Relaxed point defects in Sc5Sb4Te (Immm)

Each is one defect in a periodic cell, named by the atoms that it adds and removes. Nearby atoms may have rearranged, and its site needn't be the most stable one. Unless it was free, the lattice is the bulk crystal's, which may come from another functional.

One Sc vacancy (Sb20Sc24Te5), relaxed in r2SCAN+rVV10:
49
Lattice="8.2905 -5.8538 0 -2.0726 2.9269 -10.3589 12.4358 5.8538 0" pbc="T T T"
Sc 10.37 2.928 -10.355
Te 6.217 5.854 -10.351
Sb -0.007 2.928 -8.314
Sb 4.132 2.93 -8.286
Sb 8.284 2.931 -8.307
Sb 12.456 2.923 -8.3
Sb 16.588 2.923 -8.297
Sc 4.142 -0.001 -8.239
Sc 8.256 -0.003 -8.233
Sc 12.428 0 -8.197
Sc 8.299 5.856 -8.202
Sc 12.477 5.856 -8.23
Sc 6.225 -2.927 -6.191
Sb 2.085 0 -6.194
Sb 6.208 0.002 -6.2
Sb 10.347 0.004 -6.201
Sb 14.514 -0.003 -6.196
Sc 2.033 2.927 -6.204
Sc 6.215 2.926 -6.225
Sc 10.368 2.927 -6.235
Sc 14.54 2.931 -6.2
Sb 10.377 5.852 -6.208
Sb 4.137 2.923 -4.158
Sb 8.293 2.927 -4.168
Sb 12.44 2.931 -4.159
Sb 8.241 -2.926 -4.111
Sc 4.161 -0.03 -4.107
Sc 8.269 -0.028 -4.109
Sc 12.43 0 -4.132
Sc 16.605 0.028 -4.113
Sb 16.632 2.925 -4.116
Sc 12.425 5.883 -4.114
Sc 10.313 -2.925 -2.173
Sc 6.218 2.898 -2.162
Sc 14.559 2.925 -2.177
Sc 10.363 2.955 -2.16
Sb 2.073 0 -2.055
Sb 10.364 0.009 -2.051
Sb 14.508 -0.01 -2.059
Sb 18.658 0.028 -2.057
Sb 6.216 -0.03 -2.05
Te 4.156 -2.928 -0.009
Te 8.28 -2.925 -0.006
Te 12.429 -2.928 -0.005
Sc 4.169 -0.018 -0.02
Sc 8.258 -0.016 -0.021
Sc 16.613 0.016 -0.028
Sc 20.701 0.018 -0.022
Te 12.447 2.928 -0.006

One Te vacancy (Sb20Sc25Te4), relaxed in r2SCAN+rVV10:
49
Lattice="8.2905 -5.8538 0 -2.0726 2.9269 -10.3589 12.4358 5.8538 0" pbc="T T T"
Sc 10.356 2.943 -10.357
Sb -0.006 2.943 -8.312
Sb 4.151 2.91 -8.314
Sb 8.28 2.915 -8.311
Sb 12.439 2.926 -8.305
Sb 16.589 2.938 -8.312
Sc 4.146 -0.003 -8.21
Sc 8.286 0.003 -8.214
Sc 12.436 -0.001 -8.2
Sc 8.29 5.855 -8.199
Sc 12.434 5.853 -8.199
Sc 6.221 -2.921 -6.239
Sb 2.09 0 -6.213
Sb 6.218 0.002 -6.213
Sb 10.344 -0.002 -6.216
Sb 14.508 -0.001 -6.197
Sc 2.07 2.926 -6.233
Sc 6.21 2.922 -6.232
Sc 10.364 2.932 -6.233
Sc 14.514 2.922 -6.226
Sb 10.363 5.856 -6.197
Sb 8.291 2.924 -4.162
Sb 12.436 2.928 -4.162
Sb 8.291 -2.929 -4.146
Sc 4.148 0 -4.125
Sc 8.287 -0.006 -4.12
Sc 12.431 0.004 -4.133
Sc 16.581 -0.006 -4.126
Sb 4.128 2.927 -4.146
Sb 16.601 2.928 -4.143
Sc 12.444 5.859 -4.127
Sc 6.219 2.928 -2.16
Sc 10.363 2.926 -2.16
Sc 14.509 2.928 -2.159
Sc 6.223 -2.93 -2.145
Sc 10.362 -2.924 -2.149
Sb 14.505 0.001 -2.053
Sb 2.067 0.017 -2.045
Sb 6.224 -0.016 -2.047
Sb 10.355 -0.011 -2.047
Sb 18.664 0.012 -2.048
Sc 8.293 -5.818 0.001
Te 4.159 -2.933 0
Te 12.422 -2.921 0
Sc 4.145 0 0
Sc 8.288 -0.036 -0.001
Sc 16.588 -0.016 -0.002
Te 8.287 2.882 -0.001
Te 12.439 2.971 0.001
